Relaxed crystal structures

Zn5In2S8 (I-4m2), relaxed in r2SCAN:
{"group": "I-4m2", "cell": {"a": 7.689, "c": 10.97}, "sites": [["Zn", "2a", 0, 0, 0], ["Zn", "8h", 0.2386, 0.7386, 0.25], ["In", "4f", 0, 0.5, 0.0112], ["S", "8i", 0.2282, 0, 0.6255], ["S", "8i", 0.2428, 0, 0.1299]]}

Zn5In2S8 (P2), relaxed in r2SCAN:
{"group": "P2", "cell": {"a": 5.467, "b": 10.976, "c": 5.429, "beta": 90.32}, "sites": [["In", "1d", 0.5, 0, 0.5], ["In", "1b", 0, 0.2602, 0.5], ["Zn", "1c", 0.5, 0.2638, 0], ["Zn", "1a", 0, 0.5239, 0], ["Zn", "1d", 0.5, 0.5233, 0.5], ["Zn", "1b", 0, 0.7666, 0.5], ["Zn", "1c", 0.5, 0.7663, 0], ["S", "2e", 0.248, 0.1361, 0.2238], ["S", "2e", 0.7415, 0.3979, 0.2401], ["S", "2e", 0.2496, 0.6399, 0.2506], ["S", "2e", 0.7687, 0.8837, 0.2313]]}

Cu7S4 (Pnma), relaxed in r2SCAN:
{"group": "Pnma", "cell": {"a": 7.829, "b": 7.911, "c": 10.788}, "sites": [["Cu", "4c", 0.0145, 0.25, 0.0904], ["Cu", "4c", 0.0134, 0.25, 0.3434], ["Cu", "4c", 0.4211, 0.25, 0.8267], ["Cu", "8d", 0.1598, 0.0199, 0.9393], ["Cu", "8d", 0.2245, 0.089, 0.662], ["S", "4c", 0.2368, 0.25, 0.4845], ["S", "4c", 0.2886, 0.25, 0.0134], ["S", "8d", 0.0077, 0.0019, 0.2321]]}

Cu2InS3 (Cc), relaxed in r2SCAN:
{"group": "Cc", "cell": {"a": 6.645, "b": 11.49, "c": 6.598, "beta": 109.32}, "sites": [["In", "4a", 0, 0.0919, 0], ["Cu", "4a", -0.0154, 0.4191, -0.0114], ["Cu", "4a", -0.0022, 0.7457, -0.01], ["S", "4a", 0.3931, 0.0836, 0.1262], ["S", "4a", 0.3545, 0.4073, 0.0998], ["S", "4a", 0.3586, 0.7655, 0.126]]}
